Relaxed point defects in Ga4SbAs3 (P-43m)

Each is one defect in a periodic cell, named by the atoms that it adds and removes. Nearby atoms may have rearranged, and its site needn't be the most stable one. Unless it was free, the lattice is the bulk crystal's, which may come from another functional.

One As vacancy (As17Ga24Sb6, charge -3), relaxed in r2SCAN+rVV10:
47
Lattice="-5.7641 -5.7641 5.7641 -5.7641 5.7641 5.7641 -5.7641 0 -11.5282" pbc="T T T"
Ga -7.234 -1.4 -10.018
As -8.542 0.154 -8.592
Ga -6.988 2.125 -7.476
Ga -9.958 -1.403 -7.261
Sb -5.838 0.161 -5.896
As -8.619 -2.886 -5.81
As -8.673 2.888 -5.729
Sb -11.454 -5.601 -5.642
Sb -11.595 -0.164 -5.646
Ga -7.269 -1.403 -4.364
Ga -10.05 1.429 -4.274
Ga -10.298 -3.643 -4.052
Ga -12.751 -2.091 -4.05
As -14.296 -0.125 -2.94
As -2.88 -0.049 -2.887
As -11.526 2.884 -2.89
As -5.824 2.872 -2.908
As -8.757 -0.133 -2.841
Ga -10.315 -2.099 -1.722
Ga -7.274 -4.286 -1.487
Ga -4.287 -1.538 -1.497
Ga -13.001 1.433 -1.505
Ga -7.324 1.43 -1.541
Ga -10.056 4.36 -1.518
Ga -15.788 -1.396 -1.413
Sb -11.457 -0.154 -0.131
As -8.646 -2.903 0.027
Sb -5.784 -0.011 -0.004
As -8.672 2.89 -0.037
Ga -10.064 1.434 1.418
Ga -10.042 -4.314 1.477
Ga -7.239 -1.53 1.502
Ga -13.093 -1.396 1.488
Ga -4.25 1.48 1.478
Ga -7.238 4.226 1.486
As -14.512 0.149 2.821
As -11.55 2.88 2.815
As -5.703 -2.89 2.895
As -8.644 -0.002 2.876
As -5.741 2.879 2.938
Ga -10.051 -1.532 4.248
Ga -7.247 -4.311 4.277
Ga -7.222 1.434 4.34
As -8.646 -2.901 5.722
Sb -11.504 -0.011 5.757
As -8.616 2.893 5.79
Ga -9.966 1.433 7.292

One As vacancy (As17Ga24Sb6, charge +1), relaxed in r2SCAN+rVV10:
47
Lattice="-5.7641 -5.7641 5.7641 -5.7641 5.7641 5.7641 -5.7641 0 -11.5282" pbc="T T T"
Ga -7.225 -1.453 -10.027
Ga -10.058 -1.615 -7.211
Ga -10.151 4.38 -7.107
Ga -7.619 1.215 -6.952
Sb -5.611 0.075 -5.861
As -8.571 -2.894 -5.729
Sb -11.502 -0.046 -5.726
As -8.743 2.923 -5.688
Sb -11.464 -5.507 -5.481
Ga -7.144 -1.428 -4.373
Ga -10.064 1.461 -4.179
Ga -9.953 -3.857 -3.86
As -8.578 -0.049 -2.93
As -2.868 0.005 -2.88
As -11.547 2.888 -2.856
As -5.773 2.87 -2.935
As -14.507 0.062 -2.78
Ga -9.94 -1.92 -1.937
Ga -9.947 4.272 -1.589
Ga -4.256 -1.53 -1.544
Ga -7.236 1.469 -1.516
Ga -12.954 1.444 -1.435
Sb -11.379 -0.263 -0.286
As -8.568 -2.888 -0.066
Sb -5.734 -0.009 -0.022
As -8.622 2.874 -0.045
Ga -10.023 1.376 1.337
Ga -12.946 -1.445 1.412
Ga -9.949 -4.204 1.478
Ga -7.25 -1.469 1.456
Ga -7.26 4.283 1.477
Ga -4.355 1.526 1.552
As -14.323 0.033 2.833
As -11.476 2.83 2.772
As -5.829 -2.893 2.895
As -2.985 -0.055 2.886
As -8.652 -0.018 2.854
As -5.808 2.938 2.965
Ga -10.077 -1.502 4.213
Ga -7.236 -4.316 4.328
Ga -12.924 1.464 4.259
Ga -7.287 1.461 4.294
As -8.734 -2.928 5.742
Sb -11.476 -0.013 5.772
As -8.628 2.903 5.78
Ga -7.656 -1.205 7.017
Ga -10.065 1.547 7.268

One As vacancy (As17Ga24Sb6, charge -1), relaxed in r2SCAN+rVV10:
47
Lattice="-5.7641 -5.7641 5.7641 -5.7641 5.7641 5.7641 -5.7641 0 -11.5282" pbc="T T T"
Ga -7.277 -1.416 -9.982
Ga -7.398 1.918 -7.641
Ga -10.067 -1.492 -7.153
Sb -5.79 0.282 -6.076
As -8.546 -2.874 -5.775
As -8.743 2.887 -5.763
Sb -11.502 -5.484 -5.466
Sb -11.664 -0.265 -5.486
Ga -7.145 -1.332 -4.477
Ga -10.089 1.431 -4.285
Ga -9.896 -3.842 -3.889
Ga -13.163 -1.906 -3.818
As -8.578 -0.01 -2.971
As -2.881 0.003 -2.887
As -11.529 2.892 -2.886
As -14.474 -0.003 -2.807
Ga -9.891 -1.911 -1.958
Ga -10.014 4.346 -1.555
Ga -4.268 -1.536 -1.541
Ga -12.966 1.434 -1.488
Ga -7.255 1.497 -1.542
Ga -15.907 -1.331 -1.3
Sb -11.389 -0.264 -0.288
As -8.567 -2.909 -0.056
Sb -5.799 -0.029 -0.039
As -8.653 2.899 -0.046
Ga -10.026 1.368 1.345
Ga -10.007 -4.276 1.405
Ga -12.989 -1.49 1.38
Ga -7.248 -1.514 1.486
Ga -4.368 1.467 1.507
Ga -7.256 4.23 1.532
As -11.495 2.877 2.725
As -11.512 -2.892 2.825
As -14.313 0.019 2.825
As -5.78 -2.891 2.926
As -8.645 -0.024 2.876
As -2.979 0.023 2.93
As -5.793 2.878 3.027
Ga -12.919 1.464 4.245
Ga -7.281 -4.275 4.347
Ga -10.043 -1.516 4.265
Ga -7.26 1.37 4.409
As -8.722 -2.907 5.805
Sb -11.49 -0.03 5.792
As -8.635 2.9 5.799
Ga -10.035 1.499 7.295

One As vacancy (As17Ga24Sb6, charge +2, atomic moments summing to 0.4 μB), relaxed in r2SCAN+rVV10:
47
Lattice="-5.7641 -5.7641 5.7641 -5.7641 5.7641 5.7641 -5.7641 0 -11.5282" pbc="T T T"
Ga -7.253 -1.49 -10.016
Ga -7.607 1.221 -6.976
As -8.554 -2.841 -5.785
Sb -5.64 0.068 -5.843
Sb -11.505 -0.043 -5.728
As -8.731 2.923 -5.714
Sb -11.549 -5.645 -5.634
Ga -9.805 -4.267 -4.268
Ga -7.145 -1.438 -4.328
Ga -10.068 1.48 -4.213
As -8.561 0.013 -2.944
As -2.873 -0.001 -2.879
As -11.538 2.89 -2.873
As -5.756 2.864 -2.912
Ga -9.851 -1.579 -1.596
Ga -7.164 -4.274 -1.497
Ga -4.256 -1.509 -1.516
Ga -12.971 1.466 -1.488
Ga -7.226 1.493 -1.485
Ga -9.987 4.249 -1.546
Sb -11.47 -0.126 -0.138
As -8.558 -2.912 -0.006
Sb -5.744 -0.011 -0.014
As -8.63 2.876 -0.023
Ga -10.013 1.433 1.414
Ga -9.976 -4.234 1.5
Ga -12.954 -1.503 1.451
Ga -7.243 -1.455 1.487
Ga -4.347 1.519 1.527
Ga -7.264 4.287 1.48
As -11.483 2.86 2.818
As -5.817 -2.891 2.884
As -14.303 -0.025 2.896
As -8.65 -0.009 2.873
As -2.977 -0.046 2.867
As -5.812 2.907 2.923
Ga -10.074 -1.487 4.223
Ga -7.264 -4.278 4.281
Ga -4.321 -1.579 4.283
Ga -7.279 1.468 4.295
Ga -4.368 4.314 4.336
As -8.73 -2.921 5.736
Sb -11.495 -0.011 5.772
As -8.636 2.892 5.777
Ga -7.638 -1.218 7.017
Ga -10.071 1.54 7.253
As -8.743 0.056 8.724

One As vacancy (As17Ga24Sb6, charge -2, atomic moments summing to 0.6 μB), relaxed in r2SCAN+rVV10:
47
Lattice="-5.7641 -5.7641 5.7641 -5.7641 5.7641 5.7641 -5.7641 0 -11.5282" pbc="T T T"
Ga -7.263 -1.414 -9.993
As -8.655 0.08 -8.589
Ga -7.219 1.996 -7.595
Ga -10.023 -1.459 -7.198
Sb -5.806 0.223 -5.996
As -8.579 -2.879 -5.785
As -8.709 2.885 -5.756
Sb -11.63 -0.214 -5.559
Sb -11.486 -5.542 -5.542
Ga -7.196 -1.363 -4.424
Ga -10.067 1.439 -4.283
Ga -10.061 -3.776 -3.939
Ga -12.988 -1.959 -3.907
As -14.398 -0.053 -2.863
As -8.658 -0.065 -2.914
As -2.879 -0.02 -2.887
As -11.526 2.887 -2.888
As -5.783 2.868 -2.928
Ga -10.079 -1.971 -1.871
Ga -7.214 -4.293 -1.504
Ga -4.276 -1.537 -1.522
Ga -12.984 1.443 -1.492
Ga -7.285 1.466 -1.543
Ga -10.028 4.345 -1.539
Ga -15.857 -1.36 -1.35
Sb -11.422 -0.21 -0.216
As -8.606 -2.9 -0.021
Sb -5.788 -0.019 -0.023
As -8.661 2.889 -0.04
Ga -10.021 -4.292 1.435
Ga -13.032 -1.457 1.424
Ga -10.048 1.396 1.381
Ga -7.243 -1.521 1.493
Ga -4.311 1.474 1.495
Ga -7.246 4.227 1.511
As -14.398 0.07 2.819
As -11.522 2.878 2.769
As -5.746 -2.894 2.913
As -8.645 -0.015 2.876
As -5.769 2.878 2.986
Ga -7.268 -4.289 4.321
Ga -10.05 -1.524 4.255
Ga -7.239 1.396 4.376
As -8.688 -2.898 5.768
Sb -11.499 -0.019 5.775
As -8.627 2.894 5.793
Ga -10.006 1.471 7.293

One As vacancy (As17Ga24Sb6, charge -4, atomic moments summing to 0.6 μB), relaxed in r2SCAN+rVV10:
47
Lattice="-5.7641 -5.7641 5.7641 -5.7641 5.7641 5.7641 -5.7641 0 -11.5282" pbc="T T T"
Ga -7.229 -1.423 -10.044
As -8.538 0.105 -8.605
Ga -6.887 2.029 -7.575
Ga -9.969 -1.416 -7.257
Sb -5.856 0.102 -5.861
As -8.691 -2.902 -5.75
As -8.602 2.866 -5.79
Sb -11.434 -5.66 -5.682
Sb -11.576 -0.105 -5.675
Ga -7.299 -1.431 -4.33
Ga -10.017 1.478 -4.303
Ga -10.4 -3.741 -3.954
Ga -12.665 -1.999 -3.983
As -5.803 -2.89 -2.911
As -14.292 -0.084 -2.938
As -2.88 -0.045 -2.888
As -11.528 2.881 -2.89
As -5.794 2.883 -2.904
As -8.762 -0.091 -2.839
Ga -10.395 -2.005 -1.784
Ga -7.308 -4.295 -1.476
Ga -4.29 -1.531 -1.496
Ga -7.312 1.448 -1.549
Ga -13.036 1.484 -1.473
Ga -10.06 4.336 -1.496
Ga -15.757 -1.427 -1.448
Sb -11.479 -0.099 -0.1
As -8.695 -2.876 -0.001
Sb -5.783 -0.003 -0.009
As -8.663 2.88 -0.016
Ga -10.083 1.453 1.447
Ga -10.051 -4.321 1.465
Ga -7.263 -1.532 1.485
Ga -13.085 -1.413 1.483
Ga -4.217 1.467 1.466
Ga -7.232 4.233 1.485
As -14.514 0.102 2.833
As -5.732 -2.881 2.889
As -8.646 0.006 2.877
As -5.722 2.872 2.9
Ga -7.239 -4.319 4.289
Ga -10.027 -1.536 4.267
Ga -7.205 1.452 4.308
As -8.595 -2.876 5.755
Sb -11.506 -0.004 5.759
As -8.625 2.88 5.769
Ga -9.978 1.449 7.301

One Sb vacancy (As18Ga24Sb5, charge -3), relaxed in r2SCAN+rVV10:
47
Lattice="-5.7641 -5.7641 5.7641 -5.7641 5.7641 5.7641 -5.7641 0 -11.5282" pbc="T T T"
Ga -6.947 -0.74 -10.343
Ga -7.361 1.607 -7.242
As -8.77 -3.052 -5.756
Sb -5.848 -0.002 -5.787
As -8.772 3.075 -5.8
Ga -10.357 -4.958 -4.585
Ga -7.34 -1.579 -4.336
Ga -13.01 -1.543 -4.271
Ga -10.051 1.582 -4.302
As -11.496 -3.05 -3.012
As -11.553 3.072 -3.024
As -14.383 0.032 -2.907
As -8.675 -0.01 -2.928
As -2.876 -0.023 -2.887
As -5.741 2.861 -2.878
Ga -10.07 -1.572 -1.577
Ga -13.002 1.606 -1.607
Ga -7.244 -4.32 -1.496
Ga -4.267 -1.497 -1.509
Ga -7.254 1.429 -1.487
Ga -10.039 4.266 -1.503
Sb -11.547 -0.005 -0.084
As -8.646 -2.9 -0.007
As -8.644 2.859 -0.004
Sb -5.744 -0.004 0.076
Ga -10.046 -4.323 1.485
Ga -13.023 -1.5 1.499
Ga -10.036 1.43 1.479
Ga -7.247 4.267 1.496
Ga -7.217 -1.573 1.569
Ga -4.29 1.611 1.596
As -14.412 -0.024 2.877
As -8.615 -0.009 2.918
As -2.912 0.038 2.902
As -11.548 2.862 2.866
As -5.792 -3.058 2.999
As -5.74 3.068 3.016
Ga -9.95 -1.58 4.326
Ga -4.28 -1.55 4.262
Ga -7.242 1.582 4.297
Ga -6.939 -4.96 4.589
As -8.516 -3.044 5.744
Sb -11.443 0 5.775
Sb -5.762 0.004 5.758
As -8.52 3.08 5.792
Ga -9.927 1.602 7.235
Ga -10.351 -0.732 10.349

One Sb vacancy (As18Ga24Sb5, charge +1), relaxed in r2SCAN+rVV10:
47
Lattice="-5.7641 -5.7641 5.7641 -5.7641 5.7641 5.7641 -5.7641 0 -11.5282" pbc="T T T"
As -8.61 0.07 -8.637
Ga -10.006 -1.477 -7.284
Ga -7.183 1.531 -7.227
As -8.711 -2.911 -5.792
Sb -5.733 0.002 -5.703
As -8.637 2.897 -5.726
Ga -10.478 -4.401 -4.723
Ga -7.296 -1.515 -4.282
Ga -10.039 1.465 -4.282
As -11.538 -2.911 -2.961
As -5.765 -2.87 -2.9
As -8.633 0.009 -2.876
As -11.481 2.919 -2.899
As -2.707 0.068 -2.7
Ga -7.332 -4.281 -1.599
Ga -15.641 -1.622 -1.644
Ga -10.021 -1.534 -1.539
Ga -4.269 -1.434 -1.525
Ga -13.028 1.534 -1.489
Ga -7.24 1.506 -1.459
Ga -10.009 4.35 -1.511
Sb -11.523 -0.016 -0.051
As -8.645 -2.908 -0.005
Sb -5.768 -0.017 0.044
As -8.645 2.931 -0.003
Ga -7.269 -1.536 1.533
Ga -13.021 -1.433 1.519
Ga -10.047 1.504 1.453
Ga -4.261 1.53 1.482
Ga -7.28 4.352 1.505
Ga -9.964 -4.278 1.586
Ga -1.639 -1.609 1.624
As -14.59 0.067 2.69
As -11.525 -2.868 2.892
As -8.657 0.009 2.87
As -5.812 2.913 2.885
As -5.749 -2.912 2.955
Ga -9.995 -1.514 4.276
Ga -7.25 1.465 4.277
Ga -6.828 -4.398 4.71
Sb -11.558 0.004 5.694
As -8.648 2.902 5.72
As -8.583 -2.908 5.784
Sb -5.763 -0.011 5.761
Ga -10.108 1.532 7.22
Ga -7.283 -1.475 7.279
As -8.676 0.076 8.626

One Sb vacancy (As18Ga24Sb5, charge -1), relaxed in r2SCAN+rVV10:
47
Lattice="-5.7641 -5.7641 5.7641 -5.7641 5.7641 5.7641 -5.7641 0 -11.5282" pbc="T T T"
Ga -7.246 1.525 -7.337
As -8.621 -2.929 -5.854
Sb -5.77 -0.001 -5.794
As -8.602 2.941 -5.797
Ga -10.011 -4.781 -4.836
Ga -12.99 -1.537 -4.258
Ga -7.284 -1.514 -4.322
Ga -10.022 1.56 -4.328
As -11.536 3.149 -3.165
As -11.437 -3.121 -3.143
As -14.351 0.035 -2.875
As -8.658 0.002 -2.921
As -5.73 2.857 -2.856
As -2.902 -0.024 -2.797
Ga -12.923 1.655 -1.69
Ga -10.042 -1.616 -1.624
Ga -10.027 4.295 -1.569
Ga -7.269 -4.307 -1.529
Ga -4.356 -1.504 -1.482
Ga -7.259 1.444 -1.448
Ga -15.75 -0.96 -1.024
Sb -11.512 -0.001 -0.154
As -8.645 -2.917 -0.007
As -8.646 2.905 -0.005
Sb -5.778 0.004 0.146
Ga -1.541 -0.969 1.029
Ga -10.029 1.441 1.44
Ga -10.02 -4.309 1.519
Ga -12.936 -1.507 1.473
Ga -7.246 -1.615 1.614
Ga -7.265 4.297 1.559
Ga -4.365 1.659 1.682
As -14.388 -0.024 2.789
As -11.559 2.857 2.845
As -8.632 0.003 2.913
As -2.938 0.032 2.868
As -5.851 -3.121 3.133
As -5.76 3.146 3.151
Ga -10.006 -1.514 4.312
Ga -4.301 -1.541 4.251
Ga -7.271 1.562 4.321
Ga -7.28 -4.781 4.835
As -8.667 -2.923 5.843
Sb -11.521 -0.001 5.784
Sb -5.765 0.006 5.759
As -8.691 2.945 5.788
Ga -10.046 1.523 7.331

One Sb vacancy (As18Ga24Sb5, charge -2, atomic moments summing to 0.6 μB), relaxed in r2SCAN+rVV10:
47
Lattice="-5.7641 -5.7641 5.7641 -5.7641 5.7641 5.7641 -5.7641 0 -11.5282" pbc="T T T"
Ga -7.306 1.569 -7.289
As -8.701 -2.995 -5.802
Sb -5.812 -0.003 -5.791
As -8.691 3.013 -5.804
Ga -10.193 -4.864 -4.72
Ga -13.001 -1.537 -4.266
Ga -7.317 -1.548 -4.328
Ga -10.033 1.57 -4.317
As -11.471 -3.081 -3.074
As -11.539 3.105 -3.088
As -14.368 0.033 -2.893
As -8.667 -0.003 -2.923
As -5.737 2.859 -2.867
As -2.891 -0.024 -2.84
Ga -10.057 -1.594 -1.598
Ga -12.966 1.629 -1.645
Ga -7.257 -4.314 -1.515
Ga -4.31 -1.505 -1.495
Ga -7.257 1.438 -1.467
Ga -10.03 4.282 -1.536
Ga -15.934 -0.861 -1.099
Sb -11.529 0 -0.116
As -8.645 -2.909 -0.007
As -8.645 2.884 -0.004
Sb -5.759 -0.001 0.107
Ga -1.355 -0.862 1.1
Ga -10.033 -4.315 1.504
Ga -12.979 -1.507 1.484
Ga -10.032 1.438 1.462
Ga -7.259 4.284 1.528
Ga -7.231 -1.592 1.591
Ga -4.326 1.632 1.637
As -14.4 -0.027 2.829
As -8.624 -0.002 2.916
As -2.922 0.034 2.885
As -11.555 2.861 2.856
As -5.817 -3.086 3.064
As -5.755 3.103 3.079
Ga -9.976 -1.549 4.319
Ga -4.288 -1.543 4.257
Ga -7.26 1.571 4.312
Ga -7.103 -4.858 4.717
As -8.589 -2.987 5.792
Sb -11.48 -0.002 5.78
Sb -5.762 0.005 5.758
As -8.599 3.019 5.796
Ga -9.985 1.566 7.282

One Sb vacancy (As18Ga24Sb5, charge -4, atomic moments summing to 0.6 μB), relaxed in r2SCAN+rVV10:
47
Lattice="-5.7641 -5.7641 5.7641 -5.7641 5.7641 5.7641 -5.7641 0 -11.5282" pbc="T T T"
Ga -7.35 1.595 -7.247
As -8.763 -3.004 -5.76
Sb -5.816 0.008 -5.786
As -8.764 3.026 -5.784
Ga -10.445 -4.865 -4.666
Ga -7.32 -1.562 -4.341
Ga -10.049 1.55 -4.282
Ga -13.046 -1.498 -4.238
As -11.515 -2.998 -2.986
As -11.557 3.019 -2.997
As -8.663 -0.023 -2.908
As -5.744 2.862 -2.875
As -2.831 0 -2.844
Ga -10.083 -1.558 -1.556
Ga -13.024 1.589 -1.585
Ga -7.27 -4.327 -1.513
Ga -4.247 -1.51 -1.517
Ga -7.248 1.435 -1.483
Ga -10.04 4.26 -1.521
Sb -11.561 -0.008 -0.061
As -8.644 -2.892 -0.006
As -8.644 2.865 -0.006
Sb -5.728 -0.007 0.053
Ga -1.094 -0.832 1.09
Ga -10.018 -4.329 1.504
Ga -7.203 -1.557 1.548
Ga -13.044 -1.509 1.507
Ga -10.041 1.438 1.473
Ga -7.248 4.262 1.511
Ga -4.267 1.592 1.579
As -14.458 0.002 2.835
As -2.848 0.027 2.85
As -8.629 -0.024 2.897
As -11.545 2.863 2.864
As -5.774 -3.005 2.976
As -5.737 3.016 2.987
Ga -4.246 -1.503 4.23
Ga -9.969 -1.565 4.332
Ga -7.243 1.549 4.272
Ga -6.85 -4.868 4.67
As -8.528 -3 5.752
Sb -11.472 0.008 5.773
Sb -5.764 -0.007 5.759
As -8.526 3.027 5.772
Ga -9.938 1.59 7.24
As -8.68 0.023 8.675
Ga -10.442 -0.83 10.44

One Ga vacancy (As18Ga23Sb6, charge -3), relaxed in r2SCAN+rVV10:
47
Lattice="-5.7641 -5.7641 5.7641 -5.7641 5.7641 5.7641 -5.7641 0 -11.5282" pbc="T T T"
As -8.608 0.014 -8.657
Ga -7.213 1.578 -7.29
Ga -9.953 -1.507 -7.245
Sb -5.782 -0.011 -5.781
As -8.649 2.899 -5.767
As -8.799 -3.007 -5.699
Sb -11.241 -5.495 -5.503
Ga -7.331 -1.539 -4.371
Ga -12.901 4.381 -4.374
Ga -10.039 1.502 -4.281
Ga -12.98 -1.507 -4.194
As -11.447 -3.006 -3.023
As -5.805 -2.89 -2.902
As -14.414 0.01 -2.865
As -8.66 -0.021 -2.889
As -2.862 -0.006 -2.865
As -11.531 2.897 -2.893
As -5.758 2.871 -2.882
Ga -7.332 -4.359 -1.562
Ga -10.135 -1.539 -1.554
Ga -4.287 -1.512 -1.514
Ga -7.265 1.472 -1.498
Ga -13.066 1.577 -1.467
Ga -9.987 4.306 -1.536
Ga -15.887 -1.392 -1.392
As -8.658 -2.887 -0.031
Sb -11.561 -0.009 -0.023
Sb -5.755 0 0.009
As -8.65 2.874 0.004
Ga -10.035 -4.293 1.477
Ga -7.254 -1.523 1.482
Ga -10.067 1.474 1.475
Ga -4.24 1.504 1.502
Ga -7.241 4.266 1.489
Ga -13.064 -1.457 1.55
As -14.547 0.06 2.749
As -5.764 -2.887 2.898
As -8.649 -0.01 2.873
As -5.75 2.897 2.899
Ga -10.027 -1.515 4.289
Ga -7.245 1.484 4.274
Ga -7.145 -4.384 4.369
Sb -11.526 0.014 5.748
As -8.604 -2.886 5.761
Sb -5.757 -0.02 5.755
As -8.62 2.909 5.754
Ga -10.017 1.503 7.26

One Ga vacancy (As18Ga23Sb6, charge -2, atomic moments summing to 0.6 μB), loosely relaxed in r2SCAN+rVV10:
47
Lattice="-5.7641 -5.7641 5.7641 -5.7641 5.7641 5.7641 -5.7641 0 -11.5282" pbc="T T T"
Ga -7.139 -1.375 -10.049
As -8.628 0.023 -8.633
Ga -9.977 -1.513 -7.258
Ga -7.227 1.562 -7.274
As -8.807 -3.036 -5.75
Sb -5.783 -0.031 -5.777
As -8.633 2.887 -5.747
Sb -11.241 -5.466 -5.479
Ga -7.347 -1.571 -4.369
Ga -10.042 1.485 -4.284
Ga -13.001 -1.508 -4.222
As -11.504 -3.04 -3.054
As -5.796 -2.895 -2.909
As -8.659 -0.038 -2.9
As -11.507 2.888 -2.88
As -5.755 2.862 -2.883
As -2.835 0.004 -2.836
Ga -7.345 -4.352 -1.589
Ga -10.122 -1.577 -1.587
Ga -4.283 -1.504 -1.506
Ga -7.264 1.467 -1.497
Ga -13.049 1.56 -1.491
Ga -9.974 4.293 -1.516
Ga -15.795 -1.367 -1.372
As -8.671 -2.906 -0.043
Sb -11.558 -0.036 -0.047
Sb -5.754 0.007 0.019
As -8.636 2.872 0.017
Ga -10.035 -4.306 1.489
Ga -13.044 -1.472 1.549
Ga -7.275 -1.513 1.466
Ga -10.067 1.461 1.46
Ga -4.254 1.523 1.521
Ga -7.23 4.278 1.503
As -14.561 0.023 2.727
As -5.77 -2.873 2.874
As -8.65 0.001 2.874
As -5.74 2.941 2.946
Ga -10.04 -1.5 4.277
Ga -7.243 1.497 4.282
Ga -7.151 -4.298 4.376
Sb -11.537 0.024 5.735
Sb -5.763 -0.024 5.75
As -8.637 -2.867 5.765
As -8.592 2.941 5.767
Ga -10.022 1.518 7.241
As -8.637 0.021 8.638

One interstitial As atom (As19Ga24Sb6, charge +1), loosely relaxed in r2SCAN+rVV10:
49
Lattice="-5.7641 -5.7641 5.7641 -5.7641 5.7641 5.7641 -5.7641 0 -11.5282" pbc="T T T"
Ga -7.145 1.39 -7.495
Ga -10.012 -1.483 -7.277
As -8.85 2.598 -6.259
As -8.596 -2.872 -5.816
Sb -5.806 0.058 -5.749
Ga -9.948 -4.299 -4.325
Ga -7.286 -1.461 -4.286
Ga -12.993 -1.448 -4.285
Ga -10.027 1.513 -4.341
As -11.463 -2.871 -2.985
As -11.473 2.991 -3.009
As -5.818 -2.824 -2.852
As -8.665 0.036 -2.907
As -2.901 0.049 -2.894
As -5.688 2.827 -2.674
Ga -12.943 1.591 -1.611
Ga -10.006 -1.524 -1.544
Ga -4.278 -1.449 -1.53
Ga -10.094 4.317 -1.466
Ga -7.328 1.463 -1.414
Ga -7.21 -4.044 -1.237
Sb -11.517 0.009 -0.108
Sb -5.782 -0.024 0
As -8.79 2.841 0.003
As -8.676 -2.724 0.138
As -13.962 -0.996 0.223
Ga -4.276 1.478 1.439
Ga -7.389 4.281 1.423
Ga -10.056 -4.222 1.493
Ga -7.255 -1.391 1.598
Ga -10.131 1.472 1.608
Ga -12.852 -1.221 2.253
As -5.919 2.827 2.703
As -2.879 -0.057 2.773
As -5.758 -2.849 2.88
As -8.696 0.021 2.958
As -14.429 0.291 3.239
Ga -4.453 4.241 3.978
Ga -7.225 -4.248 4.254
Ga -7.278 1.514 4.263
Ga -9.989 -1.483 4.406
Sb -5.764 0.014 5.719
As -8.677 2.893 5.699
As -8.59 -2.893 5.805
Sb -11.553 0.012 5.815
Ga -7.271 4.281 7.121
Ga -10.036 1.531 7.237
As -8.633 0.043 8.591
Sb -11.483 -0.016 11.458

One interstitial As atom (As19Ga24Sb6, charge +3), loosely relaxed in r2SCAN+rVV10:
49
Lattice="-5.7641 -5.7641 5.7641 -5.7641 5.7641 5.7641 -5.7641 0 -11.5282" pbc="T T T"
As -8.644 0 -8.615
Ga -7.264 1.485 -7.243
As -8.635 -2.896 -5.751
Sb -11.505 0.014 -5.761
Sb -5.758 0.011 -5.772
As -8.643 2.921 -5.744
Ga -10.015 1.48 -4.265
Ga -7.207 -1.494 -4.241
Ga -10.236 -4.1 -4.136
As -11.456 2.958 -2.955
As -5.704 -2.82 -2.861
As -8.623 0.008 -2.889
As -2.831 -0.007 -2.859
As -11.634 -2.744 -2.772
As -5.638 2.767 -2.767
Ga -12.882 1.583 -1.609
Ga -7.173 -4.192 -1.499
Ga -9.977 -1.49 -1.481
Ga -4.222 -1.459 -1.458
Ga -10.028 4.274 -1.486
Ga -7.246 1.449 -1.447
As -8.634 -2.894 0.003
Sb -11.456 0.035 0.027
Sb -5.741 -0.017 0.019
As -8.628 2.889 -0.018
As -14.397 0.05 0.187
Ga -9.981 -4.325 1.494
Ga -7.264 -1.466 1.48
Ga -1.522 -1.486 1.5
Ga -4.255 1.468 1.49
Ga -10 1.562 1.548
Ga -7.25 4.291 1.471
Ga -12.802 -1.649 1.608
As -5.815 2.822 2.818
As -5.776 -2.845 2.856
As -14.389 0.044 2.876
As -8.647 0 2.877
Ga -7.259 -4.187 4.227
Ga -4.386 4.218 4.173
Ga -9.991 -1.47 4.308
Ga -4.305 -1.503 4.252
Ga -7.261 1.469 4.27
Sb -5.819 -5.725 5.763
As -8.629 -2.876 5.8
Sb -11.522 0.004 5.752
As -8.624 2.873 5.768
Ga -7.28 -1.432 7.248
Ga -10.07 1.538 7.246
As -8.661 0.056 8.661

One interstitial As atom (As19Ga24Sb6, charge -1), relaxed in r2SCAN+rVV10:
49
Lattice="-5.7641 -5.7641 5.7641 -5.7641 5.7641 5.7641 -5.7641 0 -11.5282" pbc="T T T"
Ga -7.184 1.405 -7.432
As -8.638 -2.611 -5.95
Sb -5.632 0.039 -5.857
As -8.595 2.672 -5.941
Ga -10.093 -3.759 -4.352
Ga -7.174 -1.393 -4.329
Ga -10.032 1.482 -4.292
Ga -12.913 4.232 -4.278
As -9.148 4.755 -3.396
As -11.621 -2.663 -2.853
As -8.629 0.017 -2.893
As -2.727 0.067 -2.867
As -5.657 -2.678 -2.818
As -11.601 2.718 -2.818
As -5.665 2.741 -2.835
Ga -15.762 -1.499 -1.457
Ga -4.137 -1.344 -1.476
Ga -13.158 1.444 -1.458
Ga -7.248 1.45 -1.454
Ga -10.096 -1.318 -1.416
Ga -10.054 4.002 -1.357
Ga -7.224 -3.935 -1.336
Sb -5.725 0.018 0.04
As -8.689 -2.695 0.11
Sb -11.671 0.027 0.146
Sb -17.115 0.061 0.138
As -8.609 2.775 0.125
Ga -12.924 -1.896 1.408
Ga -4.252 1.592 1.436
Ga -9.924 -4.296 1.499
Ga -7.21 4.281 1.499
Ga -7.249 -1.396 1.577
Ga -10.099 1.505 1.603
As -13.887 1.106 2.389
As -2.83 0.044 2.685
As -5.751 -2.82 2.884
As -8.658 0.051 2.942
As -5.737 2.915 2.898
Ga -4.25 -1.304 4.101
Ga -10.046 -1.464 4.256
Ga -7.249 1.54 4.279
Ga -7.119 -4.264 4.352
As -8.624 -2.823 5.721
Sb -11.587 0.047 5.699
Sb -5.766 0.024 5.726
As -8.605 2.931 5.755
Ga -7.334 -1.372 7.231
Ga -10.09 1.554 7.201
As -8.761 0.04 8.616
